Relaxed surfaces of LiRhGe (P4/nmm)

Miller indices refer to the conventional cell with roughly a = 4.1 Å, c = 6.2 Å. A slab's termination, or an adsorbate's site, needn't be the most stable one. Unless it was free, the lattice is the bulk crystal's, which may come from another functional.

A (001) slab (4 Ge, 4 Li and 4 Rh atoms), relaxed in r2SCAN:
12
Lattice="4.0319 0 0 0 4.0319 0 0 0 24.5449" pbc="T T F"
Li 1.008 1.008 7.307
Ge 3.024 3.024 7.824
Rh 3.024 1.008 9.196
Rh 1.008 3.024 9.196
Ge 1.008 1.008 10.581
Li 3.024 3.024 11.21
Li 1.008 1.008 13.334
Ge 3.024 3.024 13.964
Rh 3.024 1.008 15.348
Rh 1.008 3.024 15.348
Ge 1.008 1.008 16.721
Li 3.024 3.024 17.237

A (001) slab with H added as an adsorbate (16 Ge, 1 H, 16 Li and 16 Rh atoms), relaxed in r2SCAN with the first 24 atoms held:
49
Lattice="8.0637 0 0 0 8.0637 0 0 0 24.5449" pbc="T T F"
Li 1.008 1.008 6.057
Li 5.04 1.008 6.057
Li 1.008 5.04 6.057
Li 5.04 5.04 6.057
Ge 3.024 3.024 6.574
Ge 7.056 3.024 6.574
Ge 3.024 7.056 6.574
Ge 7.056 7.056 6.574
Rh 3.024 1.008 7.946
Rh 7.056 1.008 7.946
Rh 1.008 3.024 7.946
Rh 5.04 3.024 7.946
Rh 3.024 5.04 7.946
Rh 7.056 5.04 7.946
Rh 1.008 7.056 7.946
Rh 5.04 7.056 7.946
Ge 1.008 1.008 9.331
Ge 5.04 1.008 9.331
Ge 1.008 5.04 9.331
Ge 5.04 5.04 9.331
Li 3.024 3.024 9.96
Li 7.056 3.024 9.96
Li 3.024 7.056 9.96
Li 7.056 7.056 9.96
Li 1.008 1.008 12.077
Li 5.04 1.008 12.05
Li 1.008 5.04 12.05
Li 5.04 5.04 12.087
Ge 3.014 3.014 12.722
Ge 7.066 3.014 12.722
Ge 3.014 7.066 12.722
Ge 7.066 7.066 12.722
Rh 3.042 1.008 14.123
Rh 7.038 1.008 14.123
Rh 1.008 3.042 14.123
Rh 5.04 3.014 14.079
Rh 3.014 5.04 14.079
Rh 7.066 5.04 14.079
Rh 1.008 7.038 14.123
Rh 5.04 7.066 14.079
Ge 1.008 1.008 15.412
Ge 5.04 1.008 15.506
Ge 1.008 5.04 15.506
Ge 5.04 5.04 15.455
Li 3.074 3.074 15.978
Li 7.006 3.074 15.978
Li 3.074 7.006 15.978
Li 7.006 7.006 15.978
H 1.008 1.008 16.988

A (001) slab with H added as an adsorbate (16 Ge, 1 H, 16 Li and 16 Rh atoms), relaxed in r2SCAN with the first 24 atoms held:
49
Lattice="8.0637 0 0 0 8.0637 0 0 0 24.5449" pbc="T T F"
Li 1.008 1.008 6.057
Li 5.04 1.008 6.057
Li 1.008 5.04 6.057
Li 5.04 5.04 6.057
Ge 3.024 3.024 6.574
Ge 7.056 3.024 6.574
Ge 3.024 7.056 6.574
Ge 7.056 7.056 6.574
Rh 3.024 1.008 7.946
Rh 7.056 1.008 7.946
Rh 1.008 3.024 7.946
Rh 5.04 3.024 7.946
Rh 3.024 5.04 7.946
Rh 7.056 5.04 7.946
Rh 1.008 7.056 7.946
Rh 5.04 7.056 7.946
Ge 1.008 1.008 9.331
Ge 5.04 1.008 9.331
Ge 1.008 5.04 9.331
Ge 5.04 5.04 9.331
Li 3.024 3.024 9.96
Li 7.056 3.024 9.96
Li 3.024 7.056 9.96
Li 7.056 7.056 9.96
Li 1.008 1.041 12.077
Li 5.04 0.997 12.076
Li 1.008 5.007 12.077
Li 5.04 5.051 12.076
Ge 3.001 3.024 12.742
Ge 7.078 3.024 12.742
Ge 3.044 7.056 12.682
Ge 7.036 7.056 12.682
Rh 1.008 7.056 14.015
Rh 3.018 0.995 14.103
Rh 7.061 0.995 14.103
Rh 5.04 3.024 14.074
Rh 3.018 5.053 14.103
Rh 7.061 5.053 14.103
Rh 5.04 7.056 14.097
Rh 1.008 3.024 14.224
Ge 1.008 0.893 15.515
Ge 5.04 1.002 15.463
Ge 5.04 5.045 15.463
Ge 1.008 5.154 15.515
H 1.008 3.024 15.826
Li 3.124 3.024 15.983
Li 6.956 3.024 15.983
Li 3.045 7.056 16.014
Li 7.035 7.056 16.014

A (001) slab with CH3 added as an adsorbate (1 C, 16 Ge, 3 H, 16 Li and 16 Rh atoms), relaxed in r2SCAN with the first 24 atoms held:
52
Lattice="8.0637 0 0 0 8.0637 0 0 0 24.5449" pbc="T T F"
Li 1.008 1.008 6.057
Li 5.04 1.008 6.057
Li 1.008 5.04 6.057
Li 5.04 5.04 6.057
Ge 3.024 3.024 6.574
Ge 7.056 3.024 6.574
Ge 3.024 7.056 6.574
Ge 7.056 7.056 6.574
Rh 3.024 1.008 7.946
Rh 7.056 1.008 7.946
Rh 1.008 3.024 7.946
Rh 5.04 3.024 7.946
Rh 3.024 5.04 7.946
Rh 7.056 5.04 7.946
Rh 1.008 7.056 7.946
Rh 5.04 7.056 7.946
Ge 1.008 1.008 9.331
Ge 5.04 1.008 9.331
Ge 1.008 5.04 9.331
Ge 5.04 5.04 9.331
Li 3.024 3.024 9.96
Li 7.056 3.024 9.96
Li 3.024 7.056 9.96
Li 7.056 7.056 9.96
Li 1.008 1.021 12.05
Li 5.04 1.027 12.085
Li 1.008 5.056 12.079
Li 5.04 5.053 12.05
Ge 3.011 3.053 12.722
Ge 7.068 3.053 12.722
Ge 3.01 7.057 12.725
Ge 7.07 7.057 12.725
Rh 3.014 1.023 14.075
Rh 7.065 1.023 14.075
Rh 1.008 3.023 14.125
Rh 5.04 3.049 14.076
Rh 3.041 5.055 14.13
Rh 7.039 5.055 14.13
Rh 1.008 7.089 14.133
Rh 5.04 7.062 14.076
Ge 5.04 1.024 15.448
Ge 1.008 5.054 15.431
Ge 1.008 1.026 15.509
Ge 5.04 5.055 15.51
Li 3.093 2.973 15.956
Li 6.986 2.973 15.956
Li 3.088 7.141 15.952
Li 6.992 7.141 15.952
C 1.008 5.01 17.447
H 1.008 3.972 17.793
H 0.123 5.498 17.86
H 1.893 5.498 17.86
